Relaxed structures from a DFT study of the aqueous equilibrium [Ni(C6H6O7)(H2O)3] ⇌ [Ni(C6H5O7)(H2O)3]⁻ + H⁺; ligand, in any protonation state: citrate

They can include metastable forms and fragments. Learned potentials proposed many of the starting structures.

A dissolved species (6 C, 16 H, 1 Ni and 12 O atoms, triplet), relaxed in B3LYP-D4 in a continuum of water:
35
pbc="F F F"
Ni 1.905 -0.848 -0.875
O -3.643 0.333 1.593
C -2.568 0.874 0.85
C -2.298 -0.057 -0.374
C -0.913 0.089 -0.978
O -0.141 -0.907 -0.911
O -0.583 1.206 -1.484
C -1.323 1.028 1.761
C -0.816 -0.308 2.316
O -1.668 -1.14 2.714
O 0.441 -0.491 2.364
C -2.995 2.291 0.403
O -2.302 2.855 -0.567
O -3.912 2.887 0.941
H -2.417 -1.09 -0.028
H -3.057 0.134 -1.148
H -0.521 1.559 1.236
H -1.614 1.649 2.625
O 2.002 0.65 0.576
O 1.881 0.606 -2.382
O 1.942 -2.388 -2.298
O 4.002 -0.971 -0.872
O 1.83 -2.202 0.741
H -3.238 -0.384 2.133
H -1.587 2.248 -0.981
H 1.64 1.488 0.248
H 1.403 0.37 1.329
H 1.01 1.042 -2.19
H 2.558 1.292 -2.267
H 1.054 -2.731 -2.489
H 2.465 -3.164 -2.036
H 4.411 -0.676 -1.703
H 4.401 -0.416 -0.182
H 1.256 -1.793 1.435
H 1.396 -3.036 0.502

A dissolved species (6 C, 14 H, 1 Ni and 11 O atoms, triplet), relaxed in B3LYP-D4 in a continuum of water:
32
pbc="F F F"
Ni -0.586 -1.404 0.81
O 0.076 0.498 0.435
C 0.607 0.662 -0.891
C 2.16 0.55 -0.873
C 2.853 1.175 0.344
O 2.313 0.935 1.483
O 3.906 1.822 0.185
C 0.175 2.028 -1.419
C -1.315 2.225 -1.517
O -1.634 3.468 -1.871
O -2.168 1.371 -1.328
C 0.111 -0.507 -1.783
O -0.258 -1.57 -1.178
O 0.169 -0.378 -3.016
H 2.437 -0.517 -0.846
H 2.564 0.973 -1.8
H 0.592 2.202 -2.423
H 0.583 2.823 -0.775
O 1.399 -1.915 1.37
O -2.541 -0.735 0.423
O -1.171 -3.395 1.01
O -0.986 -1.093 2.849
H 0.844 0.717 1.064
H -2.604 3.554 -1.942
H 1.452 -2.466 2.167
H 1.899 -1.099 1.581
H -3.089 -1.403 -0.018
H -2.448 -0.001 -0.226
H -1.506 -3.782 0.185
H -1.873 -3.542 1.666
H -1.722 -0.476 2.991
H -0.239 -0.718 3.343

A dissolved species (6 C, 12 H, 1 Ni and 10 O atoms, triplet), relaxed in B3LYP-D4 in a continuum of water:
29
pbc="F F F"
Ni -0.369 1.374 -0.836
O 0.672 0.203 0.542
C -0.125 -0.992 0.705
C -1.266 -0.665 1.675
C -2.224 0.487 1.347
O -1.942 1.329 0.427
O -3.255 0.57 2.046
C 0.744 -2.106 1.3
C 1.929 -2.45 0.437
O 2.352 -3.698 0.581
O 2.476 -1.646 -0.307
C -0.7 -1.413 -0.684
O -1.036 -2.595 -0.858
O -0.807 -0.483 -1.551
H -1.871 -1.57 1.826
H -0.818 -0.422 2.654
H 1.145 -1.766 2.27
H 0.144 -3.003 1.492
O -1.545 2.342 -2.278
O 1.269 1.525 -2.15
O 0.298 3.179 0.022
H 1.52 -0.079 0.133
H 3.151 -3.848 0.037
H -1.072 3.009 -2.8
H -2.308 2.808 -1.897
H 1.501 0.661 -2.528
H 2.084 1.847 -1.732
H 0.354 3.924 -0.598
H -0.299 3.48 0.726

A dissolved species (6 C, 16 H, 1 Ni and 12 O atoms, triplet), relaxed in B3LYP-D4 in a continuum of water:
35
pbc="F F F"
Ni 0.937 1.933 0.044
O -0.874 -3.897 0.921
C -0.801 -2.569 0.403
C 0.617 -2.377 -0.2
C 1.01 -0.967 -0.616
O 0.904 -0.079 0.288
O 1.438 -0.755 -1.778
C -1.907 -2.52 -0.672
C -1.995 -1.266 -1.539
O -1.943 -1.349 -2.773
O -2.16 -0.15 -0.908
C -1.016 -1.613 1.615
O -1.719 -0.523 1.46
O -0.54 -1.927 2.7
H 1.339 -2.684 0.574
H 0.715 -3.064 -1.05
H -2.881 -2.644 -0.171
H -1.752 -3.386 -1.327
O 2.613 2.028 1.323
O 1.017 4.035 -0.031
O -0.371 1.983 1.692
O -0.675 2.017 -1.272
O 2.174 1.778 -1.64
H -0.379 -3.911 1.759
H -1.977 -0.331 0.422
H 2.425 2.465 2.17
H 2.903 1.132 1.562
H 1.073 4.468 0.837
H 0.231 4.418 -0.454
H -1.062 2.66 1.619
H -0.849 1.128 1.743
H -0.385 2.086 -2.194
H -1.253 1.207 -1.231
H 3.116 1.864 -1.427
H 2.023 0.809 -1.848

A dissolved species with 12 outer waters (6 C, 36 H, 1 Ni and 22 O atoms, triplet), relaxed in B3LYP-D4 in a continuum of water:
65
pbc="F F F"
Ni 0.088 0.65 -0.155
O 0.818 -0.188 1.63
C 0.088 -1.412 1.841
C -1.254 -1.05 2.481
C -2.199 -0.117 1.721
O -1.775 0.583 0.74
O -3.378 -0.064 2.139
C 0.898 -2.332 2.771
C 2.169 -2.779 2.092
O 2.528 -4.017 2.306
O 2.802 -2.008 1.361
C -0.137 -2.111 0.468
O -0.348 -3.338 0.451
O -0.09 -1.363 -0.56
H -1.805 -1.974 2.704
H -1.05 -0.562 3.449
H 1.171 -1.764 3.676
H 0.303 -3.198 3.079
O -0.718 1.089 -1.993
O 2.074 0.749 -0.831
O 0.418 2.566 0.552
H 1.748 -0.449 1.442
H 3.332 -4.282 1.732
H -0.176 0.814 -2.769
H -1.114 1.979 -2.185
H 2.406 0.163 -1.56
H 2.307 1.652 -1.094
H 0.161 3.357 0.024
H -0.007 2.706 1.436
O 3.035 -0.868 -2.783
H 3.918 -0.609 -3.085
H 3.152 -1.729 -2.298
O 4.395 -4.802 0.672
H 4.135 -4.295 -0.133
H 5.298 -4.513 0.875
O -0.481 4.918 -0.582
H 0.063 5.719 -0.601
H -1.163 5.055 0.119
O -0.887 3.062 2.886
H -0.366 3.562 3.533
H -1.493 3.724 2.475
O -2.008 3.426 -2.352
H -2.66 3.171 -1.659
H -1.432 4.072 -1.889
O 3.233 -3.093 -1.237
H 3.04 -2.623 -0.4
H 2.391 -3.575 -1.458
O -3.388 2.606 -0.112
H -4.276 2.269 0.144
H -2.782 1.876 0.179
O -0.6 -2.306 -3.095
H -0.189 -1.595 -3.626
H -0.508 -1.971 -2.172
O 0.884 -4.344 -1.839
H 0.467 -3.743 -2.494
H 0.396 -4.118 -1.013
O -2.444 4.683 1.306
H -2.908 3.957 0.806
H -3.128 5.313 1.576
O -5.491 1.152 0.931
H -4.736 0.705 1.395
H -6.015 1.561 1.636
O 0.751 -0.017 -4.04
H 0.904 0.373 -4.913
H 1.632 -0.307 -3.705

A dissolved species with 12 outer waters (6 C, 40 H, 1 Ni and 24 O atoms, triplet), relaxed in B3LYP-D4 in a continuum of water:
71
pbc="F F F"
Ni 0.979 -0.667 -0.279
O -4.668 1.154 1.592
C -3.534 1.5 0.82
C -3.264 0.36 -0.208
C -1.84 0.352 -0.733
O -1.084 -0.571 -0.338
O -1.476 1.298 -1.505
C -2.319 1.756 1.749
C -1.894 0.517 2.543
O -2.807 -0.263 2.943
O -0.665 0.351 2.78
C -3.865 2.831 0.111
O -3.171 3.148 -0.96
O -4.725 3.586 0.541
H -3.45 -0.589 0.302
H -3.972 0.449 -1.045
H -1.467 2.149 1.183
H -2.607 2.528 2.481
O 1.106 1.08 0.905
O 1.064 0.431 -2.068
O 0.733 -2.493 -1.299
O 3.05 -0.899 -0.253
O 0.793 -1.679 1.571
H -4.332 0.49 2.236
H -2.495 2.439 -1.253
H 0.818 1.904 0.436
H 0.466 0.959 1.656
H 0.176 0.863 -2.074
H 1.726 1.17 -2.021
H 0.099 -3.01 -0.757
H 1.53 -3.073 -1.37
H 3.419 -1.148 -1.147
H 3.494 -0.058 0.022
H 0.214 -1.127 2.143
H 0.276 -2.502 1.394
O 2.792 2.491 -1.768
H 3.411 2.793 -2.449
H 3.332 2.251 -0.975
O 3.967 -1.824 -2.602
H 3.277 -1.571 -3.261
H 3.73 -2.739 -2.339
O 3.796 1.555 0.576
H 2.923 1.546 1.023
H 4.473 1.825 1.242
O 5.693 2.298 2.421
H 6.3 1.573 2.638
H 6.27 3.012 2.108
O 1.858 -1.071 -4.226
H 1.485 -0.49 -3.522
H 2.067 -0.477 -4.962
O -0.796 -3.72 0.697
H -0.671 -4.645 0.957
H -1.638 -3.426 1.13
O 0.423 3.306 -0.515
H 1.221 3.226 -1.079
H -0.268 2.813 -0.993
O -3.03 -2.794 1.965
H -2.9 -1.893 2.357
H -3.257 -3.367 2.713
O 3.659 -3.219 1.108
H 2.957 -3.389 1.756
H 3.449 -2.325 0.746
O 2.96 -4.108 -1.375
H 2.888 -5.062 -1.523
H 3.254 -3.985 -0.437
O -5.008 -2.896 -0.003
H -4.337 -2.847 0.716
H -5.772 -3.328 0.406
O -5.237 6 -0.793
H -4.562 6.1 -1.48
H -5.019 5.146 -0.357

A dissolved species (6 C, 11 H, 1 Ni and 10 O atoms, charge -1, triplet), relaxed in B3LYP-D4 in a continuum of water:
28
pbc="F F F"
Ni -0.661 0.257 -1.333
O 0.385 0.796 0.346
C 0.607 -0.425 1.08
C 1.809 -1.145 0.46
C 1.756 -1.513 -1.028
O 2.634 -2.298 -1.446
O 0.871 -0.999 -1.793
C 0.886 -0.059 2.545
C -0.201 0.817 3.182
O -0.806 1.635 2.408
O -0.415 0.717 4.41
C -0.661 -1.328 0.966
O -1.438 -1.09 -0.02
O -0.836 -2.232 1.801
H 2.693 -0.498 0.586
H 2.013 -2.064 1.028
H 1.035 -0.966 3.142
H 1.826 0.518 2.58
O -2.268 1.569 -0.921
O 0.195 1.783 -2.518
O -1.734 -0.432 -3.006
H -2.445 1.611 0.033
H -2.615 -0.776 -2.781
H 1.128 1.589 -2.705
H -2.089 2.487 -1.184
H -0.223 1.869 -3.39
H -1.275 -1.175 -3.431
H -0.172 1.35 0.99

A dissolved species (6 C, 11 H, 1 Ni and 10 O atoms, charge -1, triplet), relaxed in B3LYP-D4 in a continuum of water:
28
pbc="F F F"
Ni -0.609 0.299 -1.349
O 0.334 0.79 0.404
C 0.586 -0.458 1.08
C 1.849 -1.082 0.477
C 1.88 -1.364 -1.03
O 2.815 -2.079 -1.45
O 1.003 -0.85 -1.807
C 0.783 -0.162 2.574
C -0.378 0.616 3.209
O -0.639 0.431 4.419
O -0.994 1.444 2.456
C -0.627 -1.414 0.859
O -1.37 -1.161 -0.15
O -0.794 -2.368 1.637
H 2.693 -0.402 0.68
H 2.073 -2.022 1
H 0.958 -1.093 3.126
H 1.687 0.462 2.683
O -2.293 1.51 -0.937
O 0.215 1.934 -2.404
O -1.586 -0.339 -3.1
H -2.536 1.459 0.002
H -2.483 -0.674 -2.934
H 1.157 1.79 -2.591
H -2.136 2.454 -1.105
H -0.194 2.076 -3.274
H -1.115 -1.075 -3.524
H -0.28 1.279 1.049

A dissolved species (6 C, 11 H, 1 Ni and 10 O atoms, charge -1, triplet), relaxed in B3LYP-D4 in a continuum of water:
28
pbc="F F F"
Ni 1.114 0.111 0.982
O 0.063 0.599 -0.712
C -1.124 -0.221 -0.689
C -2.144 0.438 0.246
C -1.745 0.708 1.701
O -2.664 1.023 2.488
O -0.52 0.645 2.062
C -1.677 -0.307 -2.119
C -0.653 -0.796 -3.152
O 0.567 -0.476 -2.947
O -1.058 -1.442 -4.144
C -0.754 -1.637 -0.148
O 0.306 -1.711 0.562
O -1.504 -2.595 -0.4
H -2.414 1.417 -0.185
H -3.066 -0.163 0.255
H -1.986 0.706 -2.427
H -2.569 -0.944 -2.143
O 1.919 2.053 1.189
O 2.044 -0.575 2.741
O 2.886 -0.382 -0.058
H 0.528 0.304 -1.564
H 2.702 2.098 1.761
H 1.272 2.649 1.602
H 1.601 -0.248 3.541
H 2.973 -0.308 2.838
H 3.121 0.272 -0.736
H 2.781 -1.217 -0.544

A dissolved species (6 C, 11 H, 1 Ni and 10 O atoms, charge -1, triplet), relaxed in B3LYP-D4 in a continuum of water:
28
pbc="F F F"
Ni -0.508 0.312 -1.357
O 0.404 0.779 0.421
C 0.617 -0.477 1.097
C 1.884 -1.12 0.524
C 1.953 -1.386 -0.984
O 2.9 -2.096 -1.387
O 1.094 -0.869 -1.777
C 0.782 -0.192 2.598
C -0.377 0.61 3.206
O -0.94 1.47 2.446
O -0.686 0.414 4.402
C -0.606 -1.411 0.841
O -1.318 -1.143 -0.186
O -0.809 -2.366 1.611
H 2.736 -0.46 0.76
H 2.074 -2.07 1.043
H 0.921 -1.129 3.149
H 1.696 0.411 2.732
O -2.121 1.644 -1
O 0.396 1.89 -2.423
O -1.478 -0.352 -3.106
H -2.982 1.235 -1.185
H -2.127 0.276 -3.463
H 1.066 1.58 -3.055
H -2.17 1.914 -0.068
H -0.223 2.423 -2.947
H -1.977 -1.171 -2.953
H -0.202 1.283 1.062

A dissolved species (6 C, 13 H, 1 Ni and 11 O atoms, charge -1, triplet), relaxed in B3LYP-D4 in a continuum of water:
31
pbc="F F F"
Ni -0.403 -0.198 -1.508
O -0.575 0.239 0.498
C 0.659 0.007 1.209
C 0.61 -1.404 1.854
C -0.816 -1.802 2.253
O -1.496 -2.446 1.39
O -1.241 -1.475 3.387
C 0.823 1.126 2.251
C 0.725 2.539 1.66
O -0.178 2.719 0.763
O 1.48 3.435 2.082
C 1.846 -0.018 0.205
O 1.556 -0.232 -1.022
O 3.002 0.108 0.642
H 1.266 -1.409 2.734
H 0.988 -2.147 1.139
H 1.775 1.005 2.779
H 0.013 1.027 2.992
O -0.756 -2.212 -1.108
O -0.03 -0.64 -3.522
O -2.466 -0.015 -1.847
O -0.27 1.898 -1.905
H -0.69 1.242 0.54
H -1.016 -2.343 -0.136
H 0.042 -2.746 -1.237
H -0.547 -0.109 -4.15
H 0.898 -0.495 -3.772
H -2.706 0.69 -2.469
H -2.879 -0.821 -2.197
H 0.502 2.106 -2.454
H -0.117 2.371 -1.054

A dissolved species (6 C, 15 H, 1 Ni and 12 O atoms, charge -1, triplet), relaxed in B3LYP-D4 in a continuum of water:
34
pbc="F F F"
Ni -0.355 1.877 -0.316
O 0.775 -2.724 2.185
C 0.369 -2.13 0.956
C 1.498 -2.187 -0.113
C 2.285 -0.884 -0.283
O 2.679 -0.282 0.761
O 2.493 -0.459 -1.458
C -0.887 -2.92 0.497
C -1.662 -2.257 -0.659
O -2.578 -1.431 -0.355
O -1.347 -2.567 -1.837
C -0.072 -0.67 1.163
O -0.116 -0.035 0.071
O -0.384 -0.219 2.288
H 2.198 -2.983 0.187
H 1.083 -2.469 -1.087
H -0.561 -3.926 0.197
H -1.552 -3.007 1.368
O 0.687 1.529 -2.123
O -2.183 1.229 -1.181
O -1.224 2.218 1.568
O 1.538 2.234 0.577
O -0.678 3.86 -0.864
H 1.564 -2.259 2.505
H 0.106 1.169 -2.811
H 1.352 0.814 -1.943
H -2.352 0.29 -0.904
H -2.974 1.727 -0.924
H -0.996 1.351 2.012
H -2.193 2.243 1.527
H 2.039 1.378 0.646
H 2.105 2.823 0.055
H -0.574 4.496 -0.137
H -0.082 4.173 -1.565
